Relaxed structures from a DFT study of CH3 on S's site in free-standing monolayer 2H-WS2

They can include metastable forms and reference structures, such as a clean host or a free molecule. Learned potentials proposed many of the starting structures, and made any amorphous part.

A slab (CH3S71W36, charge +1), relaxed in HSE06:
111
Lattice="18.9535 0 0 -9.4768 16.4142 0 0 0 19" pbc="T T F"
S 3.127 1.834 7.74
S 6.303 1.824 7.71
S 9.471 1.822 7.701
S 12.639 1.824 7.71
S 15.814 1.834 7.739
S -1.585 4.526 7.739
S 1.573 4.526 7.739
S 4.728 4.552 7.714
S 7.89 4.556 7.703
S 11.052 4.556 7.703
S 14.213 4.553 7.714
S -3.164 7.281 7.71
S -0.006 7.276 7.714
S 3.152 7.281 7.709
S 6.312 7.289 7.703
S 9.471 7.291 7.7
S 12.63 7.289 7.703
S -4.747 10.025 7.701
S -1.587 10.022 7.701
S 1.574 10.021 7.7
S 4.735 10.025 7.701
S 7.893 10.028 7.703
S 11.049 10.028 7.703
S -6.332 12.768 7.71
S -3.17 12.764 7.701
S -0.006 12.762 7.697
S 3.158 12.764 7.701
S 6.32 12.768 7.71
S 9.471 12.767 7.715
S -7.929 15.513 7.74
S -4.758 15.506 7.715
S -1.59 15.501 7.701
S 1.578 15.502 7.701
S 4.746 15.506 7.714
S 7.917 15.513 7.739
S -0.005 1.819 7.751
W -0.007 0.015 9.315
W 3.147 -0.001 9.287
W 15.794 -0.001 9.286
W -1.568 2.721 9.314
W 1.556 2.722 9.315
W 4.733 2.737 9.281
W 7.892 2.733 9.262
W 11.05 2.733 9.262
W 14.209 2.737 9.28
W -0.006 5.461 9.286
W 3.158 5.465 9.28
W 6.313 5.468 9.266
W 9.471 5.468 9.26
W 12.628 5.468 9.266
W 15.784 5.465 9.28
W -1.586 8.2 9.265
W 1.574 8.2 9.264
W 4.734 8.202 9.261
W 7.892 8.202 9.26
W 11.049 8.202 9.26
W 14.208 8.202 9.262
W -3.166 10.938 9.258
W -0.006 10.938 9.256
W 3.154 10.938 9.257
W 6.313 10.938 9.262
W 9.471 10.937 9.266
W 12.629 10.937 9.262
W -4.747 13.675 9.265
W -1.586 13.675 9.257
W 1.574 13.675 9.256
W 4.735 13.675 9.265
W 7.895 13.671 9.28
W 11.046 13.671 9.281
W -3.167 16.412 9.265
W -0.006 16.411 9.258
W 3.155 16.412 9.265
C -0.008 1.82 10.77
S 6.322 1.819 10.827
S 9.471 1.819 10.818
S 12.62 1.819 10.826
S -1.592 4.581 10.85
S 4.743 4.562 10.836
S 7.895 4.556 10.821
S 11.047 4.556 10.821
S 14.198 4.562 10.836
S -3.169 7.3 10.826
S -0.006 7.3 10.829
S 3.157 7.3 10.826
S 6.314 7.294 10.821
S 9.471 7.291 10.819
S 12.627 7.294 10.821
S -4.744 10.027 10.819
S -1.585 10.03 10.817
S 1.573 10.03 10.817
S 4.732 10.027 10.818
S 7.89 10.023 10.821
S 11.051 10.023 10.821
S 9.471 12.749 10.836
S -6.318 12.754 10.827
S -3.162 12.761 10.817
S -0.006 12.762 10.814
S 3.15 12.761 10.817
S 6.306 12.754 10.826
S -4.736 15.493 10.83
S -1.583 15.497 10.817
S 1.571 15.497 10.817
S 4.724 15.493 10.829
S 3.179 1.813 10.851
S 15.764 1.813 10.85
S 1.58 4.581 10.85
S -7.885 15.479 10.851
S 7.872 15.479 10.85
H -0.002 0.838 11.288
H -0.849 2.307 11.303
H 0.846 2.303 11.291

A slab (CH3S71W36, net moment 1 μB), relaxed in HSE06:
111
Lattice="18.9535 0 0 -9.4768 16.4142 0 0 0 19" pbc="T T F"
S 3.198 1.798 7.403
S 6.335 1.814 7.437
S 1.578 4.597 7.398
S 4.748 4.563 7.427
S 7.909 4.556 7.442
S 3.159 7.304 7.434
S 6.324 7.299 7.439
S 1.571 10.027 7.449
S 4.736 10.032 7.445
S -0.013 1.815 7.516
S 9.488 1.818 7.454
S 12.651 1.82 7.476
S 15.828 1.83 7.52
S -1.591 4.502 7.51
S 14.222 4.545 7.484
S 11.067 4.554 7.462
S -3.161 7.276 7.474
S -0.013 7.281 7.459
S 9.484 7.294 7.453
S 12.639 7.288 7.468
S -4.744 10.027 7.468
S -1.588 10.023 7.462
S 7.901 10.033 7.453
S 11.057 10.031 7.464
S -6.332 12.774 7.476
S -3.169 12.762 7.464
S -0.007 12.762 7.456
S 3.155 12.765 7.455
S 6.314 12.767 7.459
S 9.478 12.772 7.472
S -7.944 15.523 7.508
S -4.754 15.495 7.464
S -1.582 15.495 7.455
S 1.581 15.499 7.46
S 4.742 15.505 7.474
S 7.903 15.516 7.508
W 1.638 2.769 8.9
W 3.147 0.007 9.023
W 6.315 -0.001 9.008
W 4.752 2.734 8.981
W 7.902 2.732 9.003
W 11.057 2.731 9.021
W 0.002 5.454 9.016
W 3.162 5.475 8.982
W 6.323 5.471 8.992
W 9.479 5.468 9.01
W 12.636 5.466 9.031
W 15.79 5.461 9.046
W -1.581 8.2 9.022
W 1.58 8.201 9.003
W 4.738 8.204 8.997
W 7.898 8.204 9.005
W 11.056 8.204 9.019
W 14.213 8.203 9.027
W -3.163 10.939 9.023
W -0.004 10.937 9.013
W 3.154 10.936 9.006
W 6.313 10.936 9.009
W 9.474 10.94 9.021
W 12.631 10.943 9.027
W -4.744 13.678 9.026
W -1.584 13.674 9.016
W 1.574 13.672 9.015
W 4.731 13.671 9.02
W 7.888 13.662 9.03
W 11.044 13.684 9.042
W -0.003 16.409 9.014
W 3.155 16.407 9.029
W 18.913 0.029 9.105
W -1.557 2.696 9.109
W 14.215 2.731 9.053
W 6.308 16.4 9.056
S 3.152 1.85 10.535
S 1.591 4.523 10.538
S 4.741 4.559 10.539
S 6.316 1.828 10.557
S 9.47 1.82 10.57
S 12.62 1.814 10.591
S 15.767 1.804 10.623
S -1.575 4.588 10.61
S 7.892 4.557 10.559
S 11.048 4.556 10.579
S 14.205 4.56 10.604
S -3.159 7.299 10.589
S 0.01 7.286 10.568
S 3.161 7.285 10.554
S 6.315 7.289 10.556
S 9.471 7.291 10.569
S 12.631 7.294 10.583
S -4.741 10.029 10.583
S -1.578 10.027 10.577
S 1.578 10.02 10.565
S 4.733 10.02 10.562
S 7.89 10.022 10.569
S 11.051 10.026 10.58
S 6.303 12.745 10.577
S -6.32 12.766 10.589
S -3.16 12.765 10.58
S -0.004 12.76 10.572
S 3.149 12.753 10.571
S 9.469 12.753 10.59
S 7.86 15.445 10.608
S -7.897 15.51 10.606
S -4.741 15.511 10.575
S -1.586 15.501 10.57
S 1.568 15.493 10.577
S 4.717 15.482 10.595
C -0.218 1.531 10.8
H -0.512 2.616 10.858
H 0.794 1.657 11.184
H 18.136 1.098 11.602

A slab (CH3S71W36, net moment 1 μB), relaxed in HSE06:
111
Lattice="18.9535 0 0 -9.4768 16.4142 0 0 0 19" pbc="T T F"
S 9.467 1.825 7.444
S 12.617 1.823 7.433
S 15.752 1.808 7.397
S -1.587 4.61 7.402
S 11.04 4.566 7.438
S 14.197 4.57 7.426
S -3.17 7.319 7.437
S 12.622 7.311 7.442
S 1.576 15.501 7.448
S 0.003 1.821 7.515
S 3.133 1.826 7.507
S 6.309 1.824 7.458
S 1.574 4.513 7.507
S 4.722 4.562 7.471
S 7.883 4.565 7.452
S 0.003 7.289 7.464
S 3.149 7.282 7.476
S 6.306 7.3 7.464
S 9.463 7.306 7.452
S -4.75 10.047 7.453
S -1.583 10.036 7.454
S 1.577 10.028 7.464
S 4.733 10.031 7.468
S 7.891 10.041 7.467
S 11.045 10.046 7.462
S -6.333 12.785 7.476
S -3.168 12.773 7.46
S -0.003 12.767 7.456
S 3.16 12.766 7.461
S 6.324 12.777 7.474
S 9.475 12.783 7.483
S -7.931 15.532 7.52
S -4.754 15.508 7.474
S -1.587 15.503 7.454
S 4.746 15.502 7.459
S 7.942 15.524 7.509
W 17.305 2.774 8.9
W 6.317 0.001 9.02
W 9.474 0.003 9.006
W 12.63 0.007 9.002
W 15.798 0.014 9.016
W 4.746 2.74 9.029
W 7.895 2.738 9.008
W 11.048 2.74 8.997
W 14.2 2.74 8.981
W -0.01 5.461 9.022
W 3.149 5.462 9.042
W 6.311 5.474 9.02
W 9.468 5.477 9.005
W 12.622 5.48 8.991
W 15.778 5.488 8.98
W -1.588 8.209 9.008
W 1.572 8.206 9.026
W 4.73 8.207 9.026
W 7.889 8.212 9.019
W 11.047 8.214 9.009
W 14.205 8.216 9.002
W -3.164 10.946 9.013
W -0.005 10.944 9.016
W 3.153 10.945 9.023
W 6.312 10.947 9.027
W 9.47 10.95 9.03
W 12.628 10.95 9.021
W -4.741 13.682 9.028
W -1.582 13.681 9.014
W 1.576 13.681 9.013
W 4.734 13.684 9.022
W 7.897 13.682 9.045
W 0.011 0.043 9.109
W 3.165 0.002 9.055
W 1.563 2.689 9.105
W 11.05 13.684 9.052
S 15.81 1.856 10.537
S -1.61 4.545 10.535
S 14.204 4.565 10.538
S 3.216 1.824 10.607
S 6.333 1.825 10.577
S 9.479 1.828 10.562
S 12.633 1.835 10.553
S 1.561 4.56 10.606
S 4.743 4.563 10.59
S 7.898 4.561 10.568
S 11.052 4.564 10.555
S -3.173 7.295 10.557
S -0.017 7.292 10.574
S 3.149 7.297 10.588
S 6.314 7.297 10.58
S 9.473 7.296 10.569
S 12.629 7.296 10.558
S -4.742 10.031 10.57
S -1.586 10.029 10.57
S 1.571 10.034 10.58
S 4.73 10.033 10.583
S 7.89 10.031 10.583
S 11.053 10.029 10.578
S -6.313 12.762 10.591
S -3.155 12.765 10.576
S -0.003 12.77 10.572
S 3.151 12.773 10.577
S 6.303 12.768 10.588
S 9.47 12.761 10.603
S -7.878 15.492 10.623
S -4.721 15.498 10.595
S -1.574 15.505 10.571
S 1.578 15.51 10.564
S 4.731 15.519 10.568
S 7.859 15.495 10.609
C 0.35 1.783 10.801
H -0.442 0.986 10.86
H -0.261 2.599 11.184
H 1.027 1.483 11.603

A slab (CH3S71W36, charge -1), relaxed in HSE06:
111
Lattice="18.9535 0 0 -9.4768 16.4142 0 0 0 19" pbc="T T F"
S 3.219 1.807 7.317
S -0.037 1.817 7.43
S 6.343 1.821 7.375
S 9.489 1.821 7.396
S 12.643 1.817 7.417
S 1.583 4.592 7.35
S 4.76 4.572 7.372
S 7.916 4.566 7.392
S 11.07 4.564 7.412
S 14.231 4.558 7.432
S -3.149 7.274 7.439
S -0.003 7.276 7.419
S 3.167 7.31 7.39
S 6.331 7.312 7.401
S 9.489 7.308 7.415
S 12.646 7.299 7.426
S -4.738 10.03 7.428
S -1.578 10.018 7.422
S 1.582 10.028 7.412
S 4.749 10.042 7.416
S 7.907 10.049 7.429
S 11.059 10.045 7.432
S -6.337 12.786 7.435
S -3.159 12.757 7.413
S 0.006 12.757 7.411
S 3.169 12.766 7.422
S 6.331 12.784 7.44
S -4.735 15.492 7.39
S -1.568 15.491 7.394
S 1.59 15.495 7.41
S 4.756 15.502 7.438
S 15.822 1.819 7.484
S -1.576 4.497 7.475
S 9.475 12.789 7.451
S -7.963 15.542 7.471
S 7.945 15.548 7.512
W 1.636 2.71 8.806
W 3.182 0.033 8.936
W 6.327 0 8.941
W 4.754 2.734 8.917
W 7.905 2.736 8.946
W 3.172 5.472 8.923
W 6.33 5.475 8.943
W 11.055 2.733 8.964
W 14.198 2.737 8.991
W 0.021 5.447 8.971
W 9.484 5.475 8.962
W 12.642 5.471 8.981
W 15.8 5.453 9.005
W -4.731 8.205 8.987
W -1.569 8.197 8.984
W 1.586 8.198 8.963
W 4.743 8.208 8.961
W 7.904 8.213 8.972
W 11.063 8.213 8.981
W -3.153 10.94 8.979
W 0.004 10.936 8.973
W 3.161 10.938 8.974
W 6.32 10.948 8.987
W -6.314 10.953 8.987
W 9.482 10.955 8.996
W -7.907 13.695 9.009
W -4.733 13.685 8.969
W -1.575 13.675 8.963
W 1.58 13.673 8.971
W 4.737 13.677 8.993
W 7.9 13.678 9.019
W 0.002 16.411 8.957
W 3.157 16.408 8.98
W 6.3 16.412 9.028
W -0.005 0.124 9.098
W 17.398 2.656 9.092
S 6.314 1.827 10.495
S 9.469 1.822 10.513
S 12.611 1.819 10.536
S 3.129 1.851 10.472
S 1.607 4.477 10.46
S 4.744 4.553 10.481
S 7.897 4.557 10.508
S 11.052 4.557 10.525
S -3.149 7.292 10.547
S 0.021 7.273 10.527
S 3.165 7.272 10.51
S 6.32 7.288 10.515
S 9.479 7.293 10.529
S 12.639 7.295 10.54
S -4.731 10.034 10.541
S -1.571 10.027 10.536
S 1.583 10.018 10.527
S 4.737 10.02 10.531
S 7.898 10.028 10.542
S 11.065 10.034 10.545
S -6.304 12.782 10.542
S -3.152 12.773 10.527
S -0.001 12.764 10.526
S 3.15 12.757 10.536
S -4.731 15.526 10.504
S -1.582 15.506 10.511
S 1.568 15.498 10.526
S 15.716 1.817 10.575
S -1.559 4.556 10.564
S 14.207 4.559 10.552
S 6.307 12.758 10.56
S 9.483 12.771 10.569
S -7.842 15.536 10.562
S 4.711 15.49 10.563
S 7.884 15.499 10.585
H 0.363 1.016 10.94
C -0.468 1.757 10.889
H 0.108 2.617 11.221
H 17.801 1.444 11.683

A slab (CH3S71W36, charge +1), relaxed in rev-vdW-DF2:
111
Lattice="19.0394 0 0 -9.5197 16.4886 0 0 0 19" pbc="T T F"
S 0 1.832 7.738
S 3.147 1.847 7.726
S 6.337 1.836 7.694
S 9.52 1.835 7.684
S 12.702 1.837 7.694
S 15.892 1.847 7.726
S -1.587 4.55 7.726
S 1.586 4.55 7.726
S 4.756 4.578 7.699
S 7.931 4.581 7.686
S 11.108 4.581 7.686
S 14.283 4.578 7.699
S -3.173 7.318 7.694
S 0 7.312 7.699
S 3.172 7.318 7.694
S 6.347 7.326 7.686
S 9.52 7.328 7.683
S 12.693 7.326 7.686
S -4.763 10.075 7.685
S -1.588 10.071 7.685
S 1.588 10.071 7.685
S 4.762 10.075 7.685
S 7.935 10.077 7.686
S 11.104 10.077 7.687
S -6.355 12.83 7.694
S -3.179 12.827 7.685
S 0 12.824 7.681
S 3.179 12.826 7.685
S 6.355 12.83 7.694
S 9.52 12.83 7.699
S -7.959 15.588 7.727
S -4.774 15.581 7.699
S -1.591 15.576 7.685
S 1.591 15.576 7.685
S 4.774 15.581 7.699
S 7.959 15.588 7.726
W 0 0.021 9.32
W 3.167 0.003 9.289
W 6.344 0.002 9.267
W 9.52 0.002 9.259
W 12.695 0.002 9.266
W 15.872 0.003 9.289
W -1.569 2.738 9.32
W 1.569 2.738 9.32
W 4.762 2.754 9.283
W 7.934 2.75 9.263
W 11.106 2.75 9.263
W 14.278 2.754 9.282
W 0 5.489 9.289
W 3.179 5.495 9.283
W 6.348 5.497 9.267
W 9.52 5.497 9.261
W 12.691 5.497 9.267
W 15.86 5.495 9.282
W -1.588 8.241 9.266
W 1.587 8.241 9.266
W 4.762 8.244 9.263
W 7.934 8.244 9.261
W 11.105 8.244 9.261
W 14.277 8.244 9.263
W -3.175 10.992 9.259
W 0 10.991 9.257
W 3.175 10.991 9.259
W 6.348 10.991 9.263
W 9.52 10.99 9.267
W 12.691 10.991 9.263
W -4.763 13.741 9.267
W -1.588 13.741 9.257
W 1.588 13.741 9.257
W 4.763 13.741 9.266
W 7.937 13.736 9.283
W 11.102 13.736 9.283
C -0.001 1.833 10.789
S 6.358 1.831 10.845
S 9.52 1.832 10.837
S 12.682 1.831 10.845
S 7.937 4.581 10.839
S 11.102 4.581 10.839
S -3.178 7.338 10.845
S 0 7.338 10.848
S 3.178 7.338 10.845
S 6.35 7.331 10.839
S 9.52 7.328 10.837
S 12.69 7.331 10.839
S -4.76 10.076 10.837
S -1.587 10.079 10.835
S 1.587 10.079 10.835
S 4.76 10.076 10.837
S 7.932 10.072 10.84
S 11.107 10.072 10.84
S -6.34 12.815 10.846
S -3.171 12.823 10.835
S 0 12.824 10.832
S 3.171 12.823 10.835
S 6.34 12.815 10.845
S -4.752 15.568 10.849
S -1.584 15.571 10.835
S 1.584 15.571 10.835
S 4.752 15.568 10.848
S 3.202 1.825 10.871
S 15.837 1.825 10.87
S -1.596 4.609 10.87
S 1.595 4.609 10.87
S 4.772 4.587 10.855
S 14.267 4.587 10.855
S 9.52 12.81 10.856
S -7.913 15.551 10.871
S 7.913 15.551 10.871
H 0 0.847 11.319
H -0.854 2.326 11.319
H 0.854 2.328 11.314

A slab (CH3S71W36, net moment 1 μB), relaxed in rev-vdW-DF2:
111
Lattice="19.0394 0 0 -9.5197 16.4886 0 0 0 19" pbc="T T F"
S 3.204 1.824 7.377
S 6.357 1.83 7.411
S 9.523 1.83 7.421
S 12.696 1.828 7.435
S 1.594 4.614 7.382
S 4.773 4.587 7.405
S 7.943 4.584 7.416
S 11.115 4.582 7.429
S 14.291 4.578 7.446
S -0.007 7.314 7.439
S 3.179 7.345 7.414
S 6.355 7.34 7.419
S 9.527 7.335 7.429
S 12.699 7.329 7.439
S -4.761 10.073 7.442
S -1.59 10.069 7.438
S 1.585 10.076 7.43
S 4.766 10.088 7.43
S 7.939 10.089 7.439
S 11.106 10.084 7.443
S -6.36 12.834 7.449
S -3.18 12.821 7.436
S -0.002 12.821 7.431
S 3.177 12.828 7.437
S -4.775 15.572 7.434
S -1.589 15.568 7.424
S 1.589 15.57 7.431
S -0.012 1.825 7.485
S 15.887 1.83 7.485
S -1.585 4.525 7.483
S -3.168 7.31 7.45
S 6.357 12.84 7.453
S 9.515 12.839 7.46
S -7.986 15.595 7.486
S 4.771 15.575 7.452
S 7.963 15.602 7.501
W 1.639 2.772 8.901
W 3.163 0.019 9.007
W 6.345 0.004 8.996
W 9.516 -0.001 8.999
W 4.768 2.749 8.978
W 7.934 2.75 8.992
W 11.102 2.747 9.002
W 14.265 2.748 9.022
W 0.011 5.476 9.013
W 3.185 5.506 8.976
W 6.354 5.501 8.987
W 9.523 5.498 8.999
W 12.695 5.495 9.013
W 15.872 5.481 9.034
W -4.756 8.24 9.018
W -1.584 8.238 9.017
W 1.59 8.241 9.001
W 4.764 8.249 8.996
W 7.937 8.248 9.004
W 11.109 8.246 9.012
W -6.346 10.994 9.019
W -3.173 10.991 9.014
W -0.001 10.989 9.008
W 3.173 10.992 9.007
W 6.348 10.996 9.015
W 9.521 10.997 9.024
W -4.762 13.744 9.014
W -1.589 13.74 9.005
W 1.583 13.739 9.007
W 4.757 13.741 9.023
W 7.934 13.743 9.048
W 11.1 13.743 9.039
W 3.168 16.486 9.014
W 15.854 -0.001 9.052
W -0.018 0.053 9.107
W 17.468 2.692 9.1
S 1.611 4.557 10.546
S 6.343 1.839 10.566
S 9.512 1.833 10.573
S 12.671 1.83 10.588
S 15.802 1.83 10.619
S 3.148 1.861 10.552
S -1.574 4.574 10.615
S 4.766 4.583 10.552
S 7.932 4.581 10.568
S 11.101 4.579 10.579
S 14.27 4.58 10.6
S -3.168 7.325 10.597
S 0.012 7.317 10.582
S 3.18 7.324 10.568
S 6.348 7.326 10.571
S 9.519 7.326 10.58
S 12.692 7.327 10.589
S -4.757 10.074 10.591
S -1.583 10.075 10.588
S 1.587 10.07 10.58
S 4.758 10.072 10.581
S 7.931 10.071 10.589
S 11.109 10.073 10.593
S -6.337 12.823 10.597
S -3.172 12.828 10.586
S -0.004 12.823 10.581
S 3.163 12.818 10.587
S 6.335 12.816 10.603
S 9.521 12.817 10.615
S -7.9 15.562 10.62
S -4.761 15.588 10.577
S -1.592 15.577 10.575
S 1.575 15.571 10.582
S 4.736 15.564 10.607
S 7.91 15.56 10.636
C -0.351 1.787 10.82
H 0.446 0.99 10.903
H 0.25 2.625 11.197
H 17.992 1.493 11.623

A slab (CH3S71W36, charge -1), relaxed in rev-vdW-DF2:
111
Lattice="19.0394 0 0 -9.5197 16.4886 0 0 0 19" pbc="T T F"
S 3.198 1.817 7.32
S 1.598 4.624 7.29
S 4.776 4.587 7.342
S 3.179 7.344 7.344
S -0.019 1.797 7.38
S 6.36 1.827 7.358
S 9.532 1.831 7.384
S 12.712 1.83 7.405
S -1.59 4.501 7.436
S 7.95 4.579 7.369
S 11.123 4.575 7.396
S 14.293 4.564 7.417
S -3.169 7.299 7.401
S -0.011 7.329 7.359
S 6.357 7.336 7.361
S 9.533 7.328 7.382
S 12.703 7.32 7.399
S -4.763 10.073 7.395
S -1.596 10.077 7.38
S 1.581 10.086 7.362
S 4.76 10.083 7.365
S 7.94 10.083 7.379
S 11.111 10.08 7.393
S -6.362 12.841 7.406
S -3.185 12.828 7.389
S -0.007 12.83 7.378
S 3.172 12.834 7.379
S 6.342 12.832 7.385
S 9.523 12.836 7.399
S -7.988 15.604 7.442
S -4.781 15.575 7.386
S -1.59 15.572 7.38
S 1.591 15.578 7.39
S 4.771 15.587 7.407
S 15.936 1.853 7.486
S 7.946 15.6 7.456
W 1.584 2.795 8.799
W 6.34 0.005 8.948
W 7.933 2.747 8.946
W 4.764 2.753 8.91
W 0.032 5.491 8.923
W 3.174 5.504 8.904
W 6.352 5.5 8.929
W 1.588 8.246 8.927
W 4.759 8.245 8.932
W 7.936 8.245 8.948
W -0.003 10.993 8.948
W 3.169 10.992 8.942
W 6.341 10.989 8.95
W 3.16 0.028 8.955
W 9.515 0 8.959
W 11.11 2.742 8.971
W 14.274 2.747 9.001
W 9.525 5.495 8.957
W 12.702 5.491 8.98
W 15.87 5.477 8.992
W -4.752 8.239 8.971
W -1.58 8.242 8.954
W 11.111 8.244 8.965
W -6.347 10.997 8.971
W -3.175 10.994 8.963
W 9.52 10.995 8.965
W -1.592 13.743 8.957
W 1.581 13.74 8.956
W 4.752 13.74 8.966
W 7.924 13.721 8.976
W -4.765 13.75 8.968
W 11.091 13.751 8.989
W 3.171 16.486 8.979
W 6.338 16.474 9.016
W 18.984 0.074 9.081
W -1.456 2.683 9.08
S 6.328 1.843 10.513
S 9.508 1.832 10.533
S 3.116 1.889 10.466
S 1.586 4.532 10.477
S 4.753 4.583 10.485
S 7.924 4.581 10.518
S 11.101 4.579 10.543
S -3.157 7.329 10.544
S 0.02 7.317 10.507
S 3.17 7.317 10.499
S 6.341 7.325 10.511
S 9.516 7.327 10.531
S 12.696 7.33 10.546
S -4.756 10.077 10.542
S -1.58 10.075 10.529
S 1.586 10.067 10.513
S 4.752 10.066 10.516
S 7.926 10.07 10.528
S 11.105 10.076 10.541
S -6.346 12.832 10.547
S -3.174 12.829 10.538
S -0.005 12.821 10.528
S 3.163 12.813 10.529
S 6.328 12.802 10.539
S -4.771 15.597 10.529
S -1.598 15.578 10.529
S 1.572 15.566 10.538
S 12.679 1.823 10.564
S 15.862 1.829 10.582
S -1.537 4.608 10.566
S 14.282 4.579 10.569
S 9.513 12.815 10.555
S 7.89 15.504 10.577
S -7.929 15.587 10.566
S 4.736 15.554 10.566
C -0.282 1.457 10.91
H -0.509 2.553 10.97
H 0.764 1.512 11.238
H 18.141 1.009 11.71
